Relaxed structures: Fm-3m Ag(111) on Pnma InSbS3(001)

10 cells of Ag(111) on 2 of InSbS3(001), with [2-31] along [010]; the film is strained by +2.4% and −3.6% in the plane and +0.6% along its normal. The learned potential PET-MAD placed the film on the substrate, for up to three pairs of terminations. DFT then relaxed up to 6 Å on each side of the interface, with the rest of the substrate held and the rest of the film rigid, and the same atoms of each slab alone.

The interface (Ag50In12S36Sb12), relaxed in r2SCAN+rVV10:
110
Lattice="-7.6539 0 0 -3.827 -9.3148 0 0 0 43.2" pbc="T T F"
S -4.783 -1.668 6.55
S -0.956 -1.668 6.55
Sb -6.692 -0.201 7.481
Sb -2.865 -0.201 7.481
S -6.695 -4.791 7.675
S -2.868 -4.791 7.675
In -8.607 -3.354 8.562
In -4.78 -3.354 8.562
S -8.612 -7.864 9.117
S -4.785 -7.864 9.117
S -6.693 -1.542 9.539
S -2.866 -1.542 9.539
In -6.692 -6.021 9.897
In -2.865 -6.021 9.897
S -8.605 -4.603 10.835
S -4.778 -4.603 10.835
Sb -8.61 -9.091 11.302
Sb -4.783 -9.091 11.302
S -10.524 -7.544 12.041
S -6.697 -7.544 12.041
S -6.697 -2.887 13.199
S -2.87 -2.887 13.199
Sb -8.611 -4.416 13.981
Sb -4.784 -4.416 13.981
S -8.611 -9.284 14.395
S -4.784 -9.284 14.395
In -6.697 -1.4 15.351
In -2.87 -1.4 15.351
S -6.697 -6.138 15.729
S -2.87 -6.138 15.729
S -8.611 -3.176 16.176
S -4.784 -3.176 16.176
In -8.611 -7.915 16.554
In -4.784 -7.915 16.554
S -6.697 -0.031 17.511
S -2.87 -0.031 17.511
Sb -6.697 -4.899 17.925
Sb -2.87 -4.899 17.925
S -8.611 -6.428 18.707
S -4.784 -6.428 18.707
S -4.784 -1.771 19.865
S -0.957 -1.771 19.865
Sb -6.71 -0.2 20.602
Sb -2.866 -0.187 20.599
S -6.691 -4.681 21.013
S -2.853 -4.684 21.016
In -8.599 -3.316 21.989
In -4.772 -3.305 21.979
S -8.585 -7.825 22.204
S -4.777 -7.778 22.161
S -6.705 -1.513 22.848
S -2.88 -1.508 22.823
In -6.649 -6.105 23.121
In -2.893 -6.117 23.118
S -8.6 -4.686 24.18
S -4.765 -4.633 24.195
Sb -4.75 -0.042 24.348
Sb -0.936 -0.094 24.499
S -10.518 -7.754 25.157
S -6.692 -7.721 25.166
Ag -8.465 -4.412 26.982
Ag -3.488 -3.494 27.072
Ag -6.189 -2.575 27.095
Ag -1.224 -1.627 27.076
Ag -5.771 -5.313 27.161
Ag -3.924 -0.77 27.218
Ag -10.414 -9.17 27.339
Ag -8.126 -7.203 27.328
Ag -3.123 -6.251 27.27
Ag -5.421 -8.152 27.393
Ag -7.385 -5.677 29.526
Ag -2.381 -4.743 29.486
Ag -5.079 -3.837 29.51
Ag -7.769 -2.922 29.472
Ag -2.791 -2.001 29.523
Ag -7.057 -8.523 29.612
Ag -9.71 -7.571 29.598
Ag -4.721 -6.618 29.586
Ag -5.489 -1.073 29.58
Ag -0.537 -0.139 29.609
Ag -8.624 -8.861 31.904
Ag -3.649 -7.929 31.904
Ag -6.328 -6.998 31.904
Ag -9.007 -6.066 31.904
Ag -4.032 -5.135 31.904
Ag -6.711 -4.203 31.904
Ag -1.736 -3.272 31.904
Ag -4.415 -2.34 31.904
Ag -7.093 -1.409 31.904
Ag -2.119 -0.477 31.904
Ag -10.231 -9.226 34.256
Ag -5.256 -8.294 34.256
Ag -7.935 -7.362 34.256
Ag -2.96 -6.431 34.256
Ag -5.639 -5.5 34.256
Ag -8.318 -4.568 34.256
Ag -3.343 -3.637 34.256
Ag -6.021 -2.705 34.256
Ag -1.046 -1.774 34.256
Ag -3.725 -0.842 34.256
Ag -6.871 -8.649 36.633
Ag -9.55 -7.718 36.633
Ag -4.575 -6.786 36.633
Ag -7.253 -5.854 36.633
Ag -2.279 -4.923 36.633
Ag -4.957 -3.992 36.633
Ag -7.636 -3.06 36.633
Ag -2.661 -2.129 36.633
Ag -5.34 -1.197 36.633
Ag -0.365 -0.266 36.633

The strained slab of Fm-3m Ag(111) alone (Ag50), relaxed in r2SCAN+rVV10:
50
Lattice="-7.6539 0 0 -3.827 -9.3148 0 0 0 23.04" pbc="T T F"
Ag -10.378 -9.066 6.792
Ag -5.403 -8.135 6.792
Ag -8.082 -7.204 6.792
Ag -3.107 -6.272 6.792
Ag -5.783 -5.341 6.792
Ag -8.46 -4.409 6.793
Ag -3.485 -3.478 6.793
Ag -6.164 -2.546 6.793
Ag -1.191 -1.615 6.793
Ag -3.871 -0.683 6.793
Ag -7.009 -8.499 9.166
Ag -9.688 -7.567 9.166
Ag -4.71 -6.636 9.166
Ag -7.386 -5.705 9.165
Ag -2.41 -4.772 9.165
Ag -5.089 -3.841 9.165
Ag -7.769 -2.91 9.167
Ag -2.796 -1.978 9.166
Ag -5.477 -1.047 9.165
Ag -0.503 -0.116 9.165
Ag -8.605 -8.873 11.519
Ag -3.63 -7.942 11.519
Ag -6.309 -7.01 11.519
Ag -8.988 -6.079 11.519
Ag -4.013 -5.147 11.519
Ag -6.691 -4.216 11.519
Ag -1.716 -3.284 11.519
Ag -4.395 -2.353 11.519
Ag -7.074 -1.421 11.519
Ag -2.099 -0.49 11.519
Ag -10.212 -9.238 13.872
Ag -5.237 -8.306 13.872
Ag -7.915 -7.375 13.872
Ag -2.941 -6.443 13.872
Ag -5.619 -5.512 13.872
Ag -8.298 -4.58 13.872
Ag -3.323 -3.649 13.872
Ag -6.002 -2.717 13.872
Ag -1.027 -1.786 13.872
Ag -3.706 -0.855 13.872
Ag -6.851 -8.661 16.248
Ag -9.53 -7.73 16.248
Ag -4.555 -6.798 16.248
Ag -7.234 -5.867 16.248
Ag -2.259 -4.936 16.248
Ag -4.938 -4.004 16.248
Ag -7.617 -3.072 16.248
Ag -2.642 -2.141 16.248
Ag -5.321 -1.21 16.248
Ag -0.346 -0.278 16.248
